Relaxed structures: Fm-3m Ag(110) on Fm-3m Li2Se(110)

2 cells of Ag(110) on 1 of Li2Se(110), with [001] along [1-10]; the film is strained by +3.1% and +3.1% in the plane and −1.9% along its normal. The learned potential PET-MAD placed the film on the substrate, for up to three pairs of terminations. DFT then relaxed up to 6 Å on each side of the interface, with the rest of the substrate held and the rest of the film rigid, and the same atoms of each slab alone.

The interface (16 Ag, 18 Li and 9 Se atoms), relaxed in r2SCAN+rVV10:
43
Lattice="4.2101 0 0 0 5.9539 0 0 0 43.2" pbc="T T F"
Se 0.004 5.953 7.341
Li 2.107 1.322 7.446
Li 2.109 4.629 7.439
Li 4.21 1.465 9.424
Se 2.108 2.977 9.385
Li 0 4.489 9.428
Se 0.001 0 11.537
Li 2.105 1.487 11.521
Li 2.109 4.47 11.521
Li 0 1.489 13.615
Se 2.105 2.977 13.615
Li 0 4.465 13.615
Se 0 0 15.72
Li 2.105 1.489 15.72
Li 2.105 4.465 15.72
Li 0 1.489 17.826
Se 2.105 2.977 17.826
Li 0 4.465 17.826
Se 4.206 0 19.913
Li 2.101 1.487 19.931
Li 2.101 4.466 19.931
Li 4.203 1.519 21.977
Li 4.203 4.435 21.977
Se 2.098 2.976 22.075
Se 4.199 0 23.98
Li 2.093 1.471 24.211
Li 2.093 4.479 24.215
Ag 4.194 1.539 26.206
Ag 4.194 4.422 26.209
Ag 2.089 2.98 27.411
Ag 2.088 0.003 27.494
Ag 4.192 1.493 28.953
Ag 4.192 4.466 28.954
Ag 2.086 0.002 30.341
Ag 2.086 2.979 30.314
Ag 4.191 1.491 31.756
Ag 4.191 4.468 31.756
Ag 2.086 0.006 33.137
Ag 2.086 2.983 33.137
Ag 4.19 1.49 34.631
Ag 4.19 4.467 34.631
Ag 2.082 0.001 35.879
Ag 2.082 2.978 35.879

The slab of Fm-3m Li2Se(110) alone (18 Li and 9 Se atoms), relaxed in r2SCAN+rVV10:
27
Lattice="4.2101 0 0 0 5.9539 0 0 0 30.24" pbc="T T F"
Se 0.004 5.953 6.741
Li 2.107 1.322 6.846
Li 2.109 4.629 6.839
Li 4.21 1.465 8.824
Se 2.108 2.977 8.785
Li 0 4.489 8.828
Se 0.001 0 10.938
Li 2.105 1.487 10.921
Li 2.109 4.47 10.922
Li 0 1.489 13.016
Se 2.105 2.977 13.016
Li 0 4.465 13.016
Se 0 0 15.121
Li 2.105 1.489 15.121
Li 2.105 4.465 15.121
Li 0 1.489 17.226
Se 2.105 2.977 17.226
Li 0 4.465 17.226
Li 2.103 1.484 19.316
Li 2.104 4.471 19.315
Se 4.209 5.953 19.305
Li 0 1.473 21.413
Li 4.209 4.482 21.413
Se 2.103 2.976 21.453
Li 2.103 1.32 23.383
Li 2.105 4.628 23.387
Se 0 5.953 23.499

The strained slab of Fm-3m Ag(110) alone (16 Ag atoms), relaxed in r2SCAN+rVV10:
16
Lattice="4.2101 0 0 0 5.9539 0 0 0 23.04" pbc="T T F"
Ag 4.179 1.491 6.685
Ag 4.179 4.468 6.685
Ag 2.075 0.003 7.926
Ag 2.075 2.98 7.926
Ag 4.181 1.491 9.433
Ag 4.181 4.468 9.433
Ag 2.076 0 10.801
Ag 2.076 2.977 10.801
Ag 4.182 1.488 12.232
Ag 4.182 4.465 12.232
Ag 2.077 0.003 13.613
Ag 2.077 2.98 13.613
Ag 4.181 1.488 15.107
Ag 4.181 4.465 15.107
Ag 2.074 2.975 16.355
Ag 2.074 5.952 16.355
